Relaxed crystal structures

MgS2O7 (Pa-3), relaxed in r2SCAN:
{"group": "Pa-3", "cell": {"a": 8.251}, "sites": [["Mg", "4a", 0, 0, 0], ["S", "8c", 0.3885, 0.3885, 0.3885], ["O", "4b", 0.5, 0.5, 0.5], ["O", "24d", 0.4146, 0.4469, 0.2264]]}

MgS2O7 (Cc), no spin, relaxed in r2SCAN:
{"group": "Cc", "cell": {"a": 16.028, "b": 16.052, "c": 7.994, "beta": 91.63}, "sites": [["Mg", "4a", 0.0063, 0.1171, -0.0452], ["Mg", "4a", 0.0003, 0.365, 0.5004], ["Mg", "4a", 0.2583, 0.1253, 0.4945], ["Mg", "4a", 0.2446, 0.3734, -0.0267], ["S", "4a", 0.0592, 0.0888, 0.3656], ["S", "4a", 0.055, 0.44, 0.8919], ["S", "4a", 0.1938, 0.1833, 0.8599], ["S", "4a", 0.2046, 0.3254, 0.3802], ["S", "4a", 0.2947, 0.0818, 0.0897], ["S", "4a", 0.3136, 0.4368, 0.5846], ["S", "4a", 0.4397, 0.3239, 0.0781], ["S", "4a", 0.4611, 0.18, 0.5915], ["O", "4a", 0.0113, 0.4827, 0.4171], ["O", "4a", 0.0383, 0.3833, 0.0552], ["O", "4a", 0.0426, -0.0042, 0.9117], ["O", "4a", 0.0239, 0.395, 0.7478], ["O", "4a", 0.0649, 0.1043, 0.1884], ["O", "4a", 0.1289, 0.3395, 0.4696], ["O", "4a", 0.1135, 0.1438, 0.8473], ["O", "4a", 0.1262, 0.1275, 0.4633], ["O", "4a", 0.1446, 0.4483, 0.9069], ["O", "4a", 0.1951, 0.3322, 0.2007], ["O", "4a", 0.2519, 0.1514, 0.7406], ["O", "4a", 0.1884, 0.2727, 0.8688], ["O", "4a", 0.2524, 0.254, 0.4382], ["O", "4a", 0.2636, 0.4065, 0.417], ["O", "4a", 0.2325, 0.1597, 0.042], ["O", "4a", 0.2538, -0.007, 0.5293], ["O", "4a", 0.2983, 0.4747, 0.0812], ["O", "4a", 0.2806, 0.3938, 0.7258], ["O", "4a", 0.2958, 0.0906, 0.2687], ["O", "4a", 0.3529, 0.3098, 0.0328], ["O", "4a", 0.3869, 0.1358, 0.5379], ["O", "4a", 0.3729, 0.1004, 0.014], ["O", "4a", 0.3994, 0.4163, 0.555], ["O", "4a", 0.4724, 0.1893, 0.7705], ["O", "4a", 0.4542, 0.3844, 0.2096], ["O", "4a", 0.4772, 0.2551, 0.4984], ["O", "4a", 0.4721, 0.3627, 0.9044], ["O", "4a", 0.4867, 0.2482, 0.1042]]}

MgS2O7 (P1), relaxed in r2SCAN:
{"group": "P1", "cell": {"a": 7.971, "b": 11.295, "c": 11.31, "alpha": 89.79, "beta": 89.56, "gamma": 89.31}, "sites": [["Mg", "1a", 0, 0, 0], ["Mg", "1a", 0.0023, 0.4916, 0.99], ["Mg", "1a", 0.46, 0.2379, 0.7514], ["Mg", "1a", 0.4732, 0.2514, 0.2488], ["Mg", "1a", 0.4878, 0.7387, 0.7317], ["Mg", "1a", 0.5076, 0.7618, 0.2285], ["Mg", "1a", 0.9674, 0.0028, 0.494], ["Mg", "1a", 0.9716, 0.4993, 0.4818], ["S", "1a", 0.0771, 0.7502, 0.6405], ["S", "1a", 0.0822, 0.3662, 0.7323], ["S", "1a", 0.0919, 0.8415, 0.253], ["S", "1a", 0.1061, 0.248, 0.1251], ["S", "1a", 0.3697, 0.0843, 0.4997], ["S", "1a", 0.3784, 0.5112, 0.3776], ["S", "1a", 0.3816, 0.9811, 0.8887], ["S", "1a", 0.3834, 0.6214, 0.9896], ["S", "1a", 0.5714, 0.4835, 0.5982], ["S", "1a", 0.5936, 0.404, 0.9903], ["S", "1a", 0.5981, 0.8801, 0.4884], ["S", "1a", 0.6039, 0.0197, 0.0938], ["S", "1a", 0.8666, 0.1579, 0.7529], ["S", "1a", 0.8824, 0.2411, 0.3268], ["S", "1a", 0.8841, 0.7483, 0.8673], ["S", "1a", 0.8848, 0.6284, 0.2338], ["O", "1a", 0.0117, 0.8682, 0.6173], ["O", "1a", 0.0153, 0.87, 0.3661], ["O", "1a", 0.0149, 0.9005, 0.1541], ["O", "1a", 0.0441, 0.7264, 0.7803], ["O", "1a", 0.0604, 0.701, 0.2298], ["O", "1a", 0.0676, 0.4625, 0.8158], ["O", "1a", 0.0838, 0.4061, 0.611], ["O", "1a", 0.0936, 0.3276, 0.0257], ["O", "1a", 0.1166, 0.1255, 0.0915], ["O", "1a", 0.1926, 0.076, 0.5236], ["O", "1a", 0.2, 0.5218, 0.3977], ["O", "1a", 0.2111, 0.2794, 0.7565], ["O", "1a", 0.2284, 0.28, 0.2125], ["O", "1a", 0.237, 0.9408, 0.9545], ["O", "1a", 0.2502, 0.5448, 0.0282], ["O", "1a", 0.258, 0.7389, 0.636], ["O", "1a", 0.2729, 0.8433, 0.255], ["O", "1a", 0.3675, 0.6604, 0.8686], ["O", "1a", 0.3771, 0.1059, 0.8627], ["O", "1a", 0.4116, 0.1311, 0.3848], ["O", "1a", 0.4153, 0.9428, 0.4929], ["O", "1a", 0.4203, 0.7178, 0.0684], ["O", "1a", 0.4266, 0.9068, 0.7896], ["O", "1a", 0.4415, 0.3924, 0.3611], ["O", "1a", 0.4407, 0.5954, 0.2922], ["O", "1a", 0.4568, 0.5547, 0.5022], ["O", "1a", 0.4632, 0.1317, 0.5971], ["O", "1a", 0.4889, 0.1157, 0.122], ["O", "1a", 0.4893, 0.3736, 0.6269], ["O", "1a", 0.4957, 0.3574, 0.8944], ["O", "1a", 0.5431, 0.9572, 0.9722], ["O", "1a", 0.5453, 0.3617, 0.1061], ["O", "1a", 0.558, 0.5468, 0.9943], ["O", "1a", 0.5651, 0.5692, 0.6921], ["O", "1a", 0.5847, 0.7987, 0.3915], ["O", "1a", 0.6014, 0.9236, 0.1779], ["O", "1a", 0.6137, 0.8195, 0.6002], ["O", "1a", 0.6907, 0.1642, 0.7846], ["O", "1a", 0.7021, 0.24, 0.3213], ["O", "1a", 0.7181, 0.9735, 0.4713], ["O", "1a", 0.732, 0.7298, 0.8035], ["O", "1a", 0.7346, 0.4655, 0.5453], ["O", "1a", 0.7541, 0.7041, 0.1871], ["O", "1a", 0.77, 0.0596, 0.0623], ["O", "1a", 0.7721, 0.4047, 0.9681], ["O", "1a", 0.8577, 0.5977, 0.3565], ["O", "1a", 0.8988, 0.8681, 0.9091], ["O", "1a", 0.8994, 0.1171, 0.6343], ["O", "1a", 0.9051, 0.3001, 0.7512], ["O", "1a", 0.9211, 0.6597, 0.9562], ["O", "1a", 0.9251, 0.2663, 0.1878], ["O", "1a", 0.93, 0.5275, 0.1615], ["O", "1a", 0.9515, 0.3385, 0.3907], ["O", "1a", 0.9566, 0.1272, 0.3553], ["O", "1a", 0.9712, 0.1053, 0.8428], ["O", "1a", 0.99, 0.6579, 0.579]]}

MgSO4 (R-3c), no spin, relaxed in r2SCAN:
{"group": "R-3c", "cell": {"a": 8.546, "c": 20.603}, "sites": [["Mg", "6b", 0, 0, 0], ["Mg", "12c", 0, 0, 0.1462], ["S", "18e", 0.3006, 0, 0.25], ["O", "36f", 0.2113, 1.0118, 0.1917], ["O", "36f", 0.1819, 0.1719, 0.0753]]}

MgSO4 (R-3c), relaxed in r2SCAN:
{"group": "R-3c", "cell": {"a": 8.546, "c": 20.602}, "sites": [["Mg", "6b", 0, 0, 0], ["Mg", "12c", 0, 0, 0.1462], ["S", "18e", 0.3006, 0, 0.25], ["O", "36f", 0.2113, 0.0118, 0.1917], ["O", "36f", 0.1819, 0.1719, 0.0753]]}

MgV2O6 (P-31m), relaxed in r2SCAN:
{"group": "P-31m", "cell": {"a": 4.833, "c": 4.493}, "sites": [["Mg", "1a", 0, 0, 0], ["V", "2d", "1/3", "2/3", 0.5], ["O", "6k", 0.3568, 0, 0.2732]]}

MgSO4 (Pnma), relaxed in PBE0:
{"group": "Pnma", "cell": {"a": 8.605, "b": 6.719, "c": 4.775}, "sites": [["Mg", "4a", 0, 0, 0], ["S", "4c", 0.1783, 0.25, 0.4736], ["O", "4c", 0.1227, 0.25, 0.7667], ["O", "4c", 0.3517, 0.25, 0.4629], ["O", "8d", 0.1249, 0.0701, 0.3336]]}
